Relaxed structures: Fm-3m Al(111) on P6/mmm AlB2(10-11)

9 cells of Al(111) on 5 of AlB2(10-11), with [1-10] along [10-1-2]; the film is strained by +2.2% and −1.3% in the plane and −0.2% along its normal. The learned potential PET-MAD placed the film on the substrate, for up to three pairs of terminations. DFT then relaxed up to 6 Å on each side of the interface, with the rest of the substrate held and the rest of the film rigid, and the same atoms of each slab alone.

The interface (Al84B60), relaxed in r2SCAN+rVV10:
144
Lattice="0 8.332 0 -7.4708 -4.166 0 0 0 38.4" pbc="T T F"
B -4.485 -2.188 7.159
B -5.979 1.978 7.159
B -2.991 1.978 7.159
B -0.003 1.978 7.159
B -1.497 6.144 7.159
Al -4.488 0.308 7.302
Al -1.5 0.308 7.302
Al -5.982 4.474 7.302
Al -2.994 4.474 7.302
Al -0.006 4.474 7.302
B -5.979 -1.579 7.67
B -2.991 -1.579 7.67
B -4.485 2.587 7.67
B -1.496 2.587 7.67
B -0.002 6.753 7.67
B -5.974 -0.496 9.049
B -2.985 -0.496 9.049
B -7.468 3.67 9.049
B -4.48 3.67 9.049
B -1.491 3.67 9.049
Al -4.482 -2.272 9.387
Al -5.977 1.894 9.387
Al -2.988 1.894 9.387
Al 0 1.894 9.387
Al -1.494 6.06 9.387
B -7.469 0.055 9.696
B -4.48 0.055 9.696
B -1.492 0.055 9.696
B -5.974 4.221 9.696
B -2.986 4.221 9.696
B -5.976 -3.01 11.036
B -7.47 1.156 11.036
B -4.481 1.156 11.036
B -1.493 1.156 11.036
B -2.987 5.322 11.036
Al -5.977 -0.657 11.381
Al -2.988 -0.657 11.381
Al -4.482 3.509 11.381
Al -1.494 3.509 11.381
Al 0 7.675 11.381
B -4.482 -2.472 11.719
B -5.977 1.694 11.719
B -2.988 1.694 11.719
B 0 1.694 11.719
B -1.494 5.86 11.719
B -4.482 -1.4 13.071
B -5.977 2.766 13.071
B -2.988 2.766 13.071
B 0 2.766 13.071
B -1.494 6.932 13.071
Al -5.979 -3.209 13.384
Al -4.488 0.965 13.386
Al -1.496 0.962 13.38
Al -2.991 5.132 13.386
Al -0.006 5.147 13.389
B -5.979 -0.833 13.724
B -2.99 -0.844 13.714
B -4.483 3.32 13.72
B -1.492 3.338 13.721
B -0.002 7.488 13.725
B -2.994 0.23 15.045
B -4.485 4.392 15.049
B -0.005 0.241 15.053
B -5.984 0.261 15.056
B -1.498 4.429 15.054
Al -4.486 -1.582 15.425
Al -2.992 2.597 15.428
Al -0.006 2.599 15.392
Al -1.511 6.781 15.44
Al -5.971 2.608 15.455
B -4.478 0.795 15.716
B -1.512 0.799 15.7
B -5.972 4.942 15.713
B -3.003 4.965 15.713
B -0.008 4.99 15.726
B -5.983 -2.278 17.028
B -1.505 1.901 17.034
B -4.476 1.875 17.077
B -3.008 6.047 17.07
B -0.011 6.065 17.112
Al -6.018 -0.005 17.416
Al -1.45 4.19 17.426
Al -3.015 0.036 17.476
Al -0.015 0.087 17.461
Al -4.463 4.2 17.483
B -7.469 -1.757 17.641
B -4.509 -1.792 17.784
B -5.955 2.361 17.801
B -2.975 2.393 17.789
B -1.526 6.597 17.759
Al -0.013 5.741 19.481
Al -7.446 -1.131 19.731
Al -4.803 -0.113 19.772
Al -2.52 1.416 19.832
Al -5.081 2.799 19.797
Al -2.582 4.128 19.807
Al -2.348 6.999 19.808
Al -4.939 5.555 19.855
Al -7.44 -3.93 20.073
Al -4.098 -1.368 22.115
Al -6.599 0.064 22.056
Al -4.124 1.417 22.095
Al -6.603 2.804 22.101
Al -1.616 2.821 22.076
Al -4.122 4.193 22.149
Al -1.614 5.599 22.09
Al -6.588 -2.683 22.198
Al -1.637 0.047 22.173
Al -5.781 -1.39 24.431
Al -3.291 -0.002 24.431
Al -5.781 1.387 24.431
Al -0.8 1.387 24.431
Al -3.291 2.776 24.431
Al -5.781 4.164 24.431
Al -0.8 4.164 24.431
Al -3.291 5.553 24.431
Al -0.8 6.942 24.431
Al -7.441 -1.39 26.724
Al -4.951 -0.002 26.724
Al -7.441 1.387 26.724
Al -2.461 1.387 26.724
Al -4.951 2.776 26.724
Al -7.441 4.164 26.724
Al -2.461 4.164 26.724
Al -4.951 5.553 26.724
Al -2.461 6.942 26.724
Al -6.587 -2.781 29.012
Al -4.096 -1.392 29.012
Al -6.587 -0.004 29.012
Al -1.606 -0.004 29.012
Al -4.096 1.385 29.012
Al -6.587 2.774 29.012
Al -1.606 2.774 29.012
Al -4.096 4.162 29.012
Al -1.606 5.551 29.012
Al -5.749 -1.389 31.325
Al -3.259 0 31.325
Al -5.749 1.388 31.325
Al -0.769 1.388 31.325
Al -3.259 2.777 31.325
Al -5.749 4.166 31.325
Al -0.769 4.166 31.325
Al -3.259 5.554 31.325
Al -0.769 6.943 31.325

The strained slab of Fm-3m Al(111) alone (Al54), relaxed in r2SCAN+rVV10:
54
Lattice="0 8.332 0 -7.4708 -4.166 0 0 0 25.6" pbc="T T F"
Al -7.406 -4.12 6.987
Al -4.916 -2.731 6.987
Al -7.406 -1.342 6.987
Al -2.426 -1.342 6.987
Al -4.916 0.046 6.987
Al -7.406 1.435 6.987
Al -2.426 1.435 6.987
Al -4.916 2.824 6.987
Al -2.426 4.212 6.987
Al -6.561 -2.749 9.336
Al -4.07 -1.361 9.336
Al -6.561 0.028 9.336
Al -1.58 0.028 9.336
Al -4.07 1.417 9.336
Al -6.561 2.805 9.336
Al -1.58 2.805 9.336
Al -4.07 4.194 9.336
Al -1.58 5.583 9.336
Al -5.724 -1.387 11.653
Al -3.234 0.002 11.653
Al -5.724 1.391 11.653
Al -0.743 1.391 11.653
Al -3.234 2.779 11.653
Al -5.724 4.168 11.653
Al -0.743 4.168 11.653
Al -3.234 5.557 11.653
Al -0.743 6.945 11.653
Al -7.384 -1.387 13.946
Al -4.894 0.002 13.946
Al -7.384 1.391 13.946
Al -2.404 1.391 13.946
Al -4.894 2.779 13.946
Al -7.384 4.168 13.946
Al -2.404 4.168 13.946
Al -4.894 5.557 13.946
Al -2.404 6.945 13.946
Al -6.529 -2.777 16.234
Al -4.039 -1.389 16.234
Al -6.529 0 16.234
Al -1.549 0 16.234
Al -4.039 1.389 16.234
Al -6.529 2.777 16.234
Al -1.549 2.777 16.234
Al -4.039 4.166 16.234
Al -1.549 5.555 16.234
Al -5.692 -1.385 18.547
Al -3.202 0.003 18.547
Al -5.692 1.392 18.547
Al -0.712 1.392 18.547
Al -3.202 2.781 18.547
Al -5.692 4.169 18.547
Al -0.712 4.169 18.547
Al -3.202 5.558 18.547
Al -0.712 6.947 18.547
